Relaxed point defects in ZnSnO3 (R3c)

Each is one defect in a periodic cell, named by the atoms that it adds and removes. Nearby atoms may have rearranged, and its site needn't be the most stable one. Unless it was free, the lattice is the bulk crystal's, which may come from another functional.

One interstitial Co atom (CoO48Sn16Zn16, charge +3), loosely relaxed in r2SCAN:
81
Lattice="-5.2697 -9.1274 0 -10.5394 0 0 -5.2697 -3.0425 -9.3479" pbc="T T T"
Zn -13.192 -7.617 -9.347
Sn -13.19 -10.662 -8.672
Sn -18.422 -10.644 -8.67
Sn -15.793 -6.119 -8.673
Sn -10.534 -6.095 -8.459
O -14.967 -4.489 -7.751
O -14.976 -10.84 -7.69
O -9.702 -10.733 -7.74
O -17.687 -9.005 -7.689
O -14.742 -7.575 -7.693
O -6.935 -3.06 -7.735
O -12.41 -9.133 -7.568
O -9.43 -7.541 -7.635
O -12.334 -6.325 -7.631
O -6.96 -6.2 -7.56
O -9.831 -4.418 -7.634
O -12.227 -2.956 -7.56
Zn -15.802 -9.14 -7.072
Zn -10.511 -9.063 -7.077
Zn -13.121 -4.635 -7.066
Zn -7.976 -4.594 -7.067
Sn -5.264 -3.054 -6.634
Sn -13.19 -7.647 -6.285
Sn -7.858 -7.623 -6.285
Sn -10.548 -3.022 -6.283
O -11.367 -7.823 -5.357
O -8.622 -5.96 -5.353
O -16.549 -10.538 -5.315
O -14.224 -9.087 -5.323
O -8.959 -9.102 -5.337
O -16.635 -7.795 -5.319
O -13.923 -5.953 -5.343
O -11.602 -4.516 -5.347
O -8.715 -3.233 -5.336
O -6.1 -4.342 -5.149
O -14.269 -3.135 -5.15
O -5.96 -1.688 -5.149
Zn -18.402 -10.63 -4.72
Zn -13.212 -10.642 -4.727
Zn -15.797 -6.14 -4.718
Zn -10.53 -6.102 -4.681
Sn -15.803 -9.139 -3.958
Sn -10.528 -9.101 -3.959
Sn -13.135 -4.6 -3.957
Sn -7.933 -4.591 -3.955
Co -5.263 -3.055 -4.041
O -12.314 -9.322 -3.014
O -7.084 -9.326 -3.015
O -15.057 -7.462 -3.02
O -9.768 -7.489 -3.009
O -12.126 -6.066 -3.004
O -6.848 -6.029 -3.01
O -9.708 -4.734 -3.003
O -4.455 -4.544 -2.997
O -6.954 -3.01 -2.996
O -12.435 -2.941 -3.012
O -4.375 -1.611 -2.998
O -9.453 -1.494 -3.02
Zn -13.173 -7.629 -2.356
Zn -7.894 -7.616 -2.358
Zn -10.538 -3.046 -2.361
Zn -5.26 -3.064 -1.729
Sn -10.534 -6.098 -1.623
Sn -5.285 -6.097 -1.634
Sn -2.621 -1.554 -1.639
Sn -7.879 -1.522 -1.639
O -13.901 -9.001 -0.706
O -8.669 -9.047 -0.714
O -11.56 -7.578 -0.659
O -6.326 -7.576 -0.696
O -8.736 -6.257 -0.666
O -14.019 -6.239 -0.707
O -11.301 -4.47 -0.66
O -8.912 -3.012 -0.712
O -11.358 -1.724 -0.703
O -5.988 -4.525 -0.516
O -3.632 -2.947 -0.519
O -6.168 -1.699 -0.521
Zn -15.793 -9.146 -0.314
Zn -13.167 -4.597 -0.002
Zn -5.244 -0.003 0

One interstitial Co atom (CoO48Sn16Zn16, charge +1, atomic moments summing to 2 μB), loosely relaxed in r2SCAN:
81
Lattice="-5.2697 -9.1274 0 -10.5394 0 0 -5.2697 -3.0425 -9.3479" pbc="T T T"
Zn -13.188 -7.605 -9.339
Zn -7.914 -7.622 -9.342
Zn -10.532 -3.044 -9.342
Sn -18.429 -10.647 -8.661
Sn -13.186 -10.643 -8.66
Sn -15.812 -6.104 -8.66
Sn -10.543 -6.087 -8.495
O -14.963 -10.816 -7.673
O -9.695 -10.758 -7.724
O -17.695 -9.015 -7.674
O -14.77 -7.556 -7.673
O -15.01 -4.475 -7.732
O -6.91 -3.022 -7.728
O -12.426 -9.038 -7.647
O -9.481 -7.563 -7.642
O -12.35 -6.259 -7.638
O -7.036 -6.243 -7.643
O -9.79 -4.432 -7.64
O -12.149 -2.975 -7.648
Zn -15.811 -9.131 -7.042
Zn -10.545 -9.107 -7.002
Zn -13.155 -4.563 -7.002
Zn -7.92 -4.582 -7.005
Sn -5.269 -3.043 -6.542
Sn -13.189 -7.615 -6.293
Sn -7.89 -7.617 -6.293
Sn -10.537 -3.027 -6.293
O -16.549 -10.535 -5.327
O -11.31 -10.53 -5.312
O -14.226 -9.068 -5.328
O -8.945 -9.079 -5.324
O -16.654 -7.792 -5.33
O -11.387 -7.766 -5.344
O -13.93 -5.973 -5.323
O -8.663 -5.985 -5.341
O -11.564 -4.514 -5.339
O -6.305 -4.534 -5.309
O -13.996 -3.203 -5.321
O -8.74 -3.212 -5.328
Zn -18.418 -10.634 -4.71
Zn -13.205 -10.634 -4.708
Zn -15.81 -6.123 -4.71
Zn -10.539 -6.089 -4.681
Co -5.271 -3.045 -4.155
Sn -15.81 -9.13 -3.965
Sn -10.547 -9.089 -3.961
Sn -13.136 -4.582 -3.962
Sn -7.936 -4.592 -3.96
O -12.322 -9.295 -2.978
O -7.062 -9.298 -2.998
O -15.063 -7.489 -3.003
O -9.779 -7.479 -2.995
O -12.129 -6.051 -2.993
O -6.871 -6.028 -2.979
O -9.713 -4.728 -2.992
O -4.414 -4.68 -2.981
O -7.116 -2.965 -2.981
O -12.428 -2.939 -2.98
O -9.494 -1.469 -3.001
O -4.278 -1.489 -2.988
Zn -13.181 -7.613 -2.354
Zn -7.903 -7.61 -2.352
Zn -10.542 -3.04 -2.352
Zn -5.268 -3.054 -1.882
Sn -10.541 -6.088 -1.622
Sn -5.273 -6.09 -1.64
Sn -7.904 -1.526 -1.64
Sn -2.636 -1.523 -1.641
O -13.916 -9.014 -0.68
O -8.668 -9.022 -0.679
O -11.565 -7.563 -0.655
O -6.318 -7.556 -0.678
O -14.017 -6.249 -0.682
O -8.75 -6.242 -0.656
O -11.309 -4.467 -0.651
O -8.94 -3.001 -0.68
O -11.382 -1.706 -0.683
O -5.998 -4.479 -0.572
O -3.671 -2.958 -0.572
O -6.143 -1.707 -0.576
Zn -15.808 -9.137 -0.205

One interstitial Co atom (CoO48Sn16Zn16, charge +2, atomic moments summing to 2.9 μB), loosely relaxed in r2SCAN:
81
Lattice="-5.2697 -9.1274 0 -10.5394 0 0 -5.2697 -3.0425 -9.3479" pbc="T T T"
Zn -18.439 -7.635 -9.341
Zn -13.179 -7.616 -9.342
Zn -10.522 -3.054 -9.338
Sn -18.419 -10.652 -8.669
Sn -13.191 -10.652 -8.67
Sn -15.8 -6.121 -8.671
Sn -10.533 -6.098 -8.463
O -6.92 -3.048 -7.753
O -14.968 -10.829 -7.678
O -9.695 -10.754 -7.741
O -17.687 -9.02 -7.677
O -14.757 -7.569 -7.679
O -14.984 -4.491 -7.749
O -12.42 -9.086 -7.612
O -9.455 -7.563 -7.625
O -12.34 -6.296 -7.627
O -6.998 -6.234 -7.609
O -9.803 -4.433 -7.623
O -12.181 -2.971 -7.607
Zn -15.805 -9.137 -7.05
Zn -10.53 -9.101 -7.034
Zn -13.138 -4.601 -7.03
Zn -7.934 -4.593 -7.033
Sn -5.27 -3.058 -6.604
Sn -13.19 -7.635 -6.29
Sn -7.869 -7.629 -6.287
Sn -10.537 -3.026 -6.287
O -11.257 -10.674 -5.276
O -16.547 -10.542 -5.318
O -14.221 -9.08 -5.324
O -8.942 -9.1 -5.322
O -16.641 -7.794 -5.32
O -11.374 -7.8 -5.347
O -13.926 -5.968 -5.33
O -8.637 -5.977 -5.346
O -11.588 -4.515 -5.343
O -6.204 -4.43 -5.269
O -14.157 -3.184 -5.253
O -8.722 -3.219 -5.33
Zn -18.406 -10.648 -4.717
Zn -13.194 -10.634 -4.726
Zn -15.808 -6.125 -4.722
Zn -10.532 -6.097 -4.683
Co -5.262 -3.039 -4.054
Sn -15.802 -9.14 -3.959
Sn -10.528 -9.1 -3.96
Sn -13.137 -4.601 -3.956
Sn -7.932 -4.59 -3.963
O -12.315 -9.328 -3.01
O -7.065 -9.315 -3.003
O -15.051 -7.487 -3.005
O -9.763 -7.485 -3.007
O -12.121 -6.071 -3.005
O -6.845 -6.024 -3.005
O -9.711 -4.733 -3.006
O -7.04 -3.003 -2.959
O -12.443 -2.937 -3.01
O -9.471 -1.491 -3.009
O -4.322 -1.527 -2.952
O -4.408 -4.637 -2.946
Zn -13.166 -7.635 -2.353
Zn -7.886 -7.611 -2.361
Zn -10.547 -3.047 -2.36
Zn -5.249 -3.069 -1.765
Sn -10.533 -6.099 -1.626
Sn -5.262 -6.098 -1.633
Sn -7.889 -1.539 -1.635
Sn -2.632 -1.534 -1.634
O -13.906 -9.017 -0.696
O -8.668 -9.031 -0.689
O -11.556 -7.581 -0.664
O -6.323 -7.565 -0.695
O -14.005 -6.252 -0.685
O -8.739 -6.247 -0.666
O -11.304 -4.473 -0.665
O -8.925 -3.018 -0.691
O -11.366 -1.722 -0.701
O -5.982 -4.516 -0.528
O -3.638 -2.95 -0.525
O -6.16 -1.709 -0.532
Zn -15.803 -9.142 -0.264

One interstitial Co atom (CoO48Sn16Zn16, charge +4, atomic moments summing to 1 μB), loosely relaxed in r2SCAN:
81
Lattice="-5.2697 -9.1274 0 -10.5394 0 0 -5.2697 -3.0425 -9.3479" pbc="T T T"
Zn -18.431 -7.639 -9.34
Zn -13.19 -7.622 -9.338
Zn -10.517 -3.04 -9.341
Sn -13.201 -10.659 -8.671
Sn -18.418 -10.636 -8.668
Sn -15.789 -6.129 -8.674
Sn -10.531 -6.096 -8.445
O -14.956 -4.496 -7.758
O -6.945 -3.069 -7.751
O -14.982 -10.839 -7.69
O -9.706 -10.728 -7.745
O -17.685 -9.001 -7.692
O -14.74 -7.577 -7.691
O -12.412 -9.138 -7.564
O -9.427 -7.545 -7.63
O -12.335 -6.332 -7.631
O -6.956 -6.201 -7.561
O -9.834 -4.414 -7.629
O -12.234 -2.949 -7.552
Zn -15.802 -9.138 -7.068
Zn -10.514 -9.059 -7.083
Zn -13.109 -4.638 -7.078
Zn -7.98 -4.601 -7.078
Sn -5.272 -3.06 -6.669
Sn -13.194 -7.646 -6.284
Sn -7.855 -7.629 -6.286
Sn -10.545 -3.016 -6.282
O -11.366 -7.826 -5.359
O -8.622 -5.961 -5.363
O -16.543 -10.537 -5.31
O -14.225 -9.081 -5.317
O -8.963 -9.121 -5.331
O -16.639 -7.801 -5.315
O -13.926 -5.941 -5.337
O -11.605 -4.512 -5.349
O -8.696 -3.226 -5.334
O -6.085 -4.333 -5.15
O -3.757 -3.128 -5.143
O -5.96 -1.707 -5.145
Zn -18.388 -10.625 -4.707
Zn -13.226 -10.631 -4.712
Zn -15.796 -6.153 -4.718
Zn -10.531 -6.101 -4.683
Co -5.263 -3.049 -4.052
Sn -15.801 -9.138 -3.952
Sn -10.528 -9.084 -3.954
Sn -7.947 -4.604 -3.961
Sn -13.121 -4.613 -3.949
O -12.325 -9.342 -3.029
O -7.09 -9.331 -3.013
O -15.058 -7.454 -3.017
O -9.763 -7.484 -3.009
O -12.123 -6.079 -3.004
O -6.842 -6.023 -3.017
O -9.714 -4.733 -3.009
O -4.46 -4.508 -3.007
O -6.899 -3.028 -3.011
O -12.449 -2.927 -3.03
O -4.404 -1.631 -3.003
O -9.443 -1.501 -3.017
Zn -10.542 -3.047 -2.358
Zn -13.175 -7.631 -2.345
Zn -7.892 -7.614 -2.349
Zn -5.249 -3.06 -1.699
Sn -10.533 -6.098 -1.616
Sn -5.287 -6.097 -1.623
Sn -2.614 -1.554 -1.621
Sn -7.885 -1.516 -1.615
O -13.908 -8.987 -0.71
O -8.676 -9.046 -0.723
O -11.567 -7.585 -0.67
O -6.338 -7.576 -0.701
O -8.732 -6.256 -0.673
O -14.015 -6.233 -0.715
O -11.303 -4.463 -0.673
O -8.904 -3.02 -0.719
O -11.345 -1.728 -0.709
O -5.986 -4.523 -0.515
O -3.625 -2.945 -0.511
O -6.17 -1.696 -0.515
Zn -15.8 -9.141 -0.326
